Relaxed surfaces of K2SO4 (Pnma)

Miller indices refer to the conventional cell with roughly a = 7.5 Å, b = 5.8 Å, c = 10.1 Å. A slab's termination, or an adsorbate's site, needn't be the most stable one. Unless it was free, the lattice is the bulk crystal's, which may come from another functional.

A (103) slab (32 K, 64 O and 16 S atoms), relaxed in PBEsol with the first 50 atoms held:
112
Lattice="5.7456 0 0 0 24.509 0 0 0 29.3903" pbc="T T F"
O 1.436 2.613 12.008
O 0.217 4.714 12.197
O 2.656 4.714 12.197
O 4.309 12.024 12.28
K 1.436 11.72 12.445
S 1.436 3.963 12.624
S 4.309 0.157 12.681
K 4.309 16.909 12.86
O 1.436 16.605 13.026
O 3.09 23.915 13.108
O 5.528 23.915 13.108
O 4.309 1.507 13.297
O 3.09 19.69 13.42
O 5.528 19.69 13.42
O 1.436 14.199 13.494
K 1.436 21.879 13.836
K 1.436 6.979 13.905
K 4.309 9.746 13.89
O 1.436 3.859 14.118
S 1.436 15.556 14.095
O 4.309 7.057 14.242
S 4.309 19.869 14.265
K 1.436 1.17 14.47
K 4.309 3.938 14.455
K 4.309 13.546 14.525
O 0.217 15.736 14.94
O 2.656 15.736 14.94
O 4.309 21.226 14.866
O 1.436 9.409 15.063
O 0.217 11.51 15.252
O 2.656 11.51 15.252
O 4.309 18.821 15.335
K 1.436 18.516 15.5
S 4.309 6.953 15.736
S 1.436 10.76 15.679
K 4.309 23.706 15.915
O 1.436 23.401 16.081
O 3.09 6.202 16.163
O 5.528 6.202 16.163
O 4.309 8.303 16.353
O 3.09 1.977 16.476
O 5.528 1.977 16.476
O 1.436 20.996 16.549
K 1.436 4.167 16.891
K 4.309 16.543 16.945
K 1.436 13.775 16.96
O 1.436 10.656 17.173
S 1.436 22.353 17.15
S 4.309 2.156 17.32
O 4.309 13.853 17.297
K 1.436 17.901 7.988
K 4.309 20.848 8.012
O 4.309 18.16 8.059
O 1.436 20.407 8.739
O 0.215 22.478 9.187
O 2.658 22.478 9.187
S 4.309 17.95 9.549
S 1.436 21.693 9.509
O 1.436 9.55 9.794
O 3.083 17.199 9.943
O 5.536 17.199 9.943
K 4.309 10.375 9.983
O 4.309 19.277 10.231
O 3.087 12.954 10.416
O 5.532 12.954 10.416
O 1.436 7.26 10.724
K 1.436 14.992 10.765
K 1.436 24.469 10.904
S 1.436 8.713 11.017
O 1.436 21.42 10.988
K 4.309 2.954 11.072
O 4.309 0.289 11.191
S 4.309 13.125 11.244
K 4.309 21.666 11.415
K 4.309 6.818 11.537
K 1.436 18.839 11.466
O 0.211 9.041 11.838
O 2.661 9.041 11.838
O 4.309 14.454 11.919
K 1.436 7.909 17.541
K 4.309 10.696 17.523
K 4.309 20.489 17.583
O 4.309 3.533 17.889
O 0.212 22.557 17.97
O 2.661 22.557 17.97
O 1.436 16.2 18.128
K 1.436 0.66 18.369
O 4.309 1.144 18.415
O 0.208 18.275 18.414
O 2.665 18.275 18.414
S 4.309 13.713 18.79
S 1.436 17.531 18.805
K 4.309 5.974 19.01
O 1.436 5.497 19.097
O 3.076 12.977 19.187
O 5.542 12.977 19.187
O 4.309 15.059 19.457
O 3.083 8.525 19.644
O 5.536 8.525 19.644
O 1.436 3.104 19.696
K 1.436 10.826 19.831
S 1.436 4.502 20.227
K 1.436 14.691 20.324
O 1.436 17.321 20.298
S 4.309 8.944 20.42
K 4.309 17.566 20.353
K 4.309 2.783 20.529
O 4.309 10.424 20.534
O 0.215 4.745 21.042
O 2.658 4.745 21.042
K 1.436 7.282 21.504
O 4.309 8.262 21.733

A (012) slab (24 K, 48 O and 12 S atoms), relaxed in PBEsol with the first 32 atoms held:
84
Lattice="7.4514 0 0 0 15.2651 0 0 0 27.8081" pbc="T T F"
O 1.492 14.439 11.684
O 2.234 6.479 11.97
O 5.96 3.316 12.056
O 5.217 10.621 12.342
K 3.659 12.852 12.382
O 1.484 1.475 12.464
S 5.727 9.245 12.62
O 7.212 9.25 12.626
K 2.452 9.289 12.671
K 5 5.976 13.246
O 0.24 6.015 13.291
S 1.724 6.02 13.297
K 3.792 2.413 13.535
O 5.968 13.79 13.453
O 2.234 4.644 13.575
O 5.217 8.786 13.947
O 1.492 11.949 13.861
O 5.96 0.826 14.233
K 0.067 3.057 14.273
O 2.242 6.945 14.355
O 3.966 14.72 14.517
S 5.45 14.715 14.511
K 1.274 14.759 14.562
K 6.177 11.446 15.137
S 2.002 11.49 15.188
O 3.486 11.485 15.182
O 5.21 3.995 15.344
K 7.385 7.883 15.427
O 1.492 10.114 15.466
O 2.234 2.154 15.752
O 5.96 14.256 15.838
O 5.217 6.296 16.124
O 6.088 12.689 8.015
O 2.23 10.643 8.238
O 4.01 13.952 8.409
K 1.396 13.29 8.453
K 4.065 1.325 8.836
O 6.175 14.983 8.845
S 5.41 13.7 8.861
K 4.939 10.648 9.326
O 0.234 9.988 9.531
S 1.719 10.125 9.52
O 6.037 2.942 9.665
O 2.332 8.779 9.821
K 3.868 6.705 9.987
O 1.657 1.025 10.081
O 5.378 13.181 10.281
O 6.077 5.225 10.538
K 0.107 7.466 10.628
O 2.134 11.069 10.622
S 5.518 3.842 10.718
O 4.023 3.93 10.663
K 1.248 3.632 10.893
S 2.059 0.534 11.427
K 6.319 0.476 11.371
O 3.541 0.514 11.541
O 5.219 8.309 11.562
K 7.389 12.115 11.702
K 3.663 8.62 16.106
O 1.493 12.426 16.246
O 7.266 4.956 16.267
S 5.784 4.936 16.381
K 2.593 4.994 16.437
K 4.974 1.838 16.915
O 0.298 1.54 17.145
S 1.792 1.628 17.09
O 5.86 9.666 17.186
K 3.833 13.269 17.18
O 2.351 0.245 17.271
O 1.653 7.554 17.527
O 5.383 4.445 17.727
K 0.143 14.03 17.821
O 6.057 11.956 17.987
O 2.312 2.528 18.144
S 5.444 10.61 18.288
O 3.96 10.747 18.277
K 1.213 10.087 18.482
S 1.684 7.035 18.948
K 0.339 4.145 18.972
O 2.449 5.752 18.963
O 0.284 6.783 19.4
K 5.122 7.446 19.355
O 5.956 10.092 19.57
O 2.362 8.046 19.793
